Relaxed structures: P2/c YTaO4(001) on P42/nmc HfO2(100)

2 cells of YTaO4(001) on 3 of HfO2(100), with [100] along [001]; the film is strained by +0.9% and −1.6% in the plane and +0.3% along its normal. The learned potential PET-MAD placed the film on the substrate, for up to three pairs of terminations. DFT then relaxed up to 6 Å on each side of the interface, with the rest of the substrate held and the rest of the film rigid, and the same atoms of each slab alone.

The interface (33 Hf, 122 O, 14 Ta and 14 Y atoms), relaxed in r2SCAN+rVV10:
183
Lattice="0 5.1523 0 -10.6927 0 0 0 0 51.2" pbc="T T F"
O -8.911 0.911 6.802
O -5.347 0.911 6.802
O -1.782 0.911 6.802
O -8.912 3.343 6.867
O -5.348 3.343 6.867
O -1.783 3.343 6.867
Hf -7.129 2.046 7.142
Hf -3.565 2.046 7.142
Hf -0.001 2.046 7.142
Hf -8.91 4.676 8.406
Hf -5.346 4.676 8.406
Hf -1.782 4.676 8.406
O -10.692 0.693 8.654
O -7.127 0.693 8.654
O -3.563 0.693 8.654
O -7.129 3.313 8.7
O -3.565 3.313 8.7
O -0.001 3.313 8.7
O -8.912 4.135 10.467
O -5.348 4.135 10.467
O -1.784 4.135 10.467
O -8.91 1.568 10.623
O -5.346 1.568 10.623
O -1.782 1.568 10.623
Hf -10.691 2.522 10.633
Hf -7.126 2.522 10.633
Hf -3.562 2.522 10.633
Hf -8.911 0 12.306
Hf -5.346 0 12.306
Hf -1.782 0 12.306
O -7.128 1.038 12.306
O -3.564 1.038 12.306
O 0 1.038 12.306
O -7.128 3.615 12.306
O -3.564 3.615 12.306
O 0 3.615 12.306
O -8.911 1.538 14.088
O -5.346 1.538 14.088
O -1.782 1.538 14.088
Hf -7.128 2.576 14.088
Hf -3.564 2.576 14.088
Hf 0 2.576 14.088
O -8.911 4.114 14.088
O -5.346 4.114 14.088
O -1.782 4.114 14.088
Hf -8.911 0 15.87
Hf -5.346 0 15.87
Hf -1.782 0 15.87
O -7.128 1.038 15.87
O -3.564 1.038 15.87
O 0 1.038 15.87
O -7.128 3.615 15.87
O -3.564 3.615 15.87
O 0 3.615 15.87
O -8.911 1.538 17.652
O -5.346 1.538 17.652
O -1.782 1.538 17.652
Hf -7.128 2.576 17.652
Hf -3.564 2.576 17.652
Hf 0 2.576 17.652
O -8.911 4.114 17.652
O -5.346 4.114 17.652
O -1.782 4.114 17.652
Hf -8.911 0 19.435
Hf -5.346 0 19.435
Hf -1.782 0 19.435
O -7.128 1.038 19.435
O -3.564 1.038 19.435
O 0 1.038 19.435
O -7.128 3.615 19.435
O -3.564 3.615 19.435
O 0 3.615 19.435
O -8.875 1.652 21.131
Hf -3.58 2.516 21.138
Hf -0.02 2.476 21.139
O -1.81 1.473 21.195
O -5.374 1.609 21.181
Hf -7.098 2.649 21.214
O -1.782 4.045 21.194
O -8.734 4.223 21.296
O -5.489 4.235 21.279
O -10.66 0.933 22.866
O -10.61 3.546 22.909
O -3.719 3.506 22.887
O -3.6 0.931 23.008
Hf -1.805 4.997 23.039
Hf -8.957 4.907 23.206
O -7.22 0.843 23.256
O -6.956 3.437 23.28
Hf -5.319 4.928 23.303
Hf -0.139 2.405 24.543
O -1.832 3.658 24.538
Hf -3.486 2.337 24.595
O -1.706 1.15 24.703
Hf -7.354 2.163 24.867
O -8.998 3.665 24.937
O -9.25 1.085 24.972
O -5.381 1.372 24.952
O -4.531 4.09 25.09
O -6.617 3.478 26.45
O -0.35 3.085 26.552
O -3.218 1.783 26.68
O -7.62 1.145 26.815
Y -9.584 4.938 26.866
Y -4.598 5.047 26.989
Ta -1.749 2.465 27.693
Ta -7.068 2.519 27.977
O -0.597 0.901 28.146
O -2.766 4.08 28.102
O -8.409 3.858 28.477
O -5.66 1.297 28.716
O -5.564 3.731 28.924
O -0.396 3.377 29.117
O -8.379 1.493 29.323
O -2.93 1.666 29.33
Y -1.591 5.094 30.01
Ta -4.411 2.585 30.068
Ta -9.69 2.66 30.141
Y -6.908 5.133 30.186
O -3.311 3.873 30.869
O -8.553 3.822 31.04
O -10.454 1.262 31.239
O -5.099 1.287 31.341
O -5.778 3.655 31.556
O -0.384 3.683 31.622
O -7.694 1.153 31.972
O -2.348 1.153 31.972
Ta -6.507 2.327 32.784
Ta -1.161 2.327 32.784
Y -9.384 4.921 32.788
Y -4.037 4.921 32.788
O -7.708 3.523 33.586
O -2.362 3.523 33.586
O -5.766 0.998 34.043
O -0.419 0.998 34.043
O -10.476 3.374 34.158
O -5.13 3.374 34.158
O -8.537 0.846 34.617
O -3.191 0.846 34.617
Ta -9.736 2.044 35.417
Ta -4.39 2.044 35.417
Y -6.863 4.604 35.415
Y -1.516 4.604 35.415
O -8.551 3.219 36.23
O -3.205 3.219 36.23
O -10.454 0.704 36.687
O -5.108 0.704 36.687
O -5.791 3.061 36.787
O -0.445 3.061 36.787
O -7.694 0.546 37.244
O -2.348 0.546 37.244
Ta -6.507 1.721 38.057
Ta -1.161 1.721 38.057
Y -9.384 4.314 38.061
Y -4.037 4.314 38.061
O -7.708 2.917 38.858
O -2.362 2.917 38.858
O -5.728 0.384 39.252
O -0.382 0.384 39.252
O -10.488 2.773 39.497
O -5.141 2.773 39.497
O -8.481 0.275 39.88
O -3.134 0.275 39.88
Ta -9.697 1.424 40.696
Ta -4.35 1.424 40.696
Y -6.847 4.008 40.705
Y -1.5 4.008 40.705
O -8.481 2.588 41.541
O -3.135 2.588 41.541
O -10.535 0.085 41.785
O -5.189 0.085 41.785
O -5.673 2.552 42.268
O -0.327 2.552 42.268
O -7.77 5.049 42.595
O -2.424 5.049 42.595
Ta -6.642 1.223 43.343
Ta -1.296 1.223 43.343
Y -9.4 3.822 43.323
Y -4.054 3.822 43.323
O -7.82 2.33 44.23
O -2.473 2.33 44.23
O -5.451 0.304 44.397
O -0.105 0.304 44.397

The strained slab of P2/c YTaO4(001) alone (56 O, 14 Ta and 14 Y atoms), relaxed in r2SCAN+rVV10:
84
Lattice="0 5.1523 0 -10.6927 0 0 0 0 32" pbc="T T F"
O -5.451 3.747 7.034
O -0.104 3.747 7.034
O -7.801 1.731 7.205
O -2.455 1.731 7.205
Y -9.398 0.251 8.087
Y -4.051 0.251 8.087
Ta -6.638 2.848 8.1
Ta -1.291 2.848 8.1
O -7.779 4.178 8.827
O -2.432 4.178 8.827
O -5.67 1.506 9.171
O -0.323 1.506 9.171
O -10.547 3.975 9.629
O -5.201 3.975 9.629
O -8.473 1.49 9.877
O -3.127 1.49 9.877
Y -6.841 0.054 10.713
Y -1.495 0.054 10.713
Ta -9.702 2.644 10.729
Ta -4.355 2.644 10.729
O -8.49 3.801 11.535
O -3.143 3.801 11.535
O -10.476 1.284 11.93
O -5.129 1.284 11.93
O -5.733 3.669 12.161
O -0.386 3.669 12.161
O -7.69 1.149 12.552
O -2.344 1.149 12.552
Ta -6.503 2.323 13.364
Ta -1.157 2.323 13.364
Y -9.38 4.917 13.369
Y -4.033 4.917 13.369
O -7.704 3.519 14.166
O -2.358 3.519 14.166
O -5.762 0.994 14.624
O -0.415 0.994 14.624
O -10.472 3.37 14.738
O -5.126 3.37 14.738
O -8.533 0.842 15.197
O -3.186 0.842 15.197
Ta -9.732 2.04 15.997
Ta -4.386 2.04 15.997
Y -6.859 4.6 15.995
Y -1.512 4.6 15.995
O -8.547 3.215 16.811
O -3.2 3.215 16.811
O -10.45 0.7 17.267
O -5.104 0.7 17.267
O -5.787 3.056 17.367
O -0.441 3.056 17.367
O -7.69 0.542 17.825
O -2.344 0.542 17.825
Ta -6.503 1.716 18.637
Ta -1.157 1.716 18.637
Y -9.38 4.31 18.641
Y -4.033 4.31 18.641
O -7.704 2.913 19.439
O -2.358 2.913 19.439
O -5.724 0.38 19.832
O -0.378 0.38 19.832
O -10.483 2.769 20.077
O -5.137 2.769 20.077
O -8.476 0.271 20.461
O -3.13 0.271 20.461
Ta -9.692 1.42 21.276
Ta -4.346 1.42 21.276
Y -6.843 4.004 21.285
Y -1.496 4.004 21.285
O -8.477 2.584 22.122
O -3.13 2.584 22.122
O -10.531 0.081 22.365
O -5.185 0.081 22.365
O -5.669 2.548 22.849
O -0.322 2.548 22.849
O -7.766 5.045 23.175
O -2.42 5.045 23.175
Ta -6.638 1.219 23.923
Ta -1.292 1.219 23.923
Y -9.396 3.818 23.903
Y -4.05 3.818 23.903
O -7.815 2.326 24.811
O -2.469 2.326 24.811
O -5.447 0.3 24.978
O -0.101 0.3 24.978
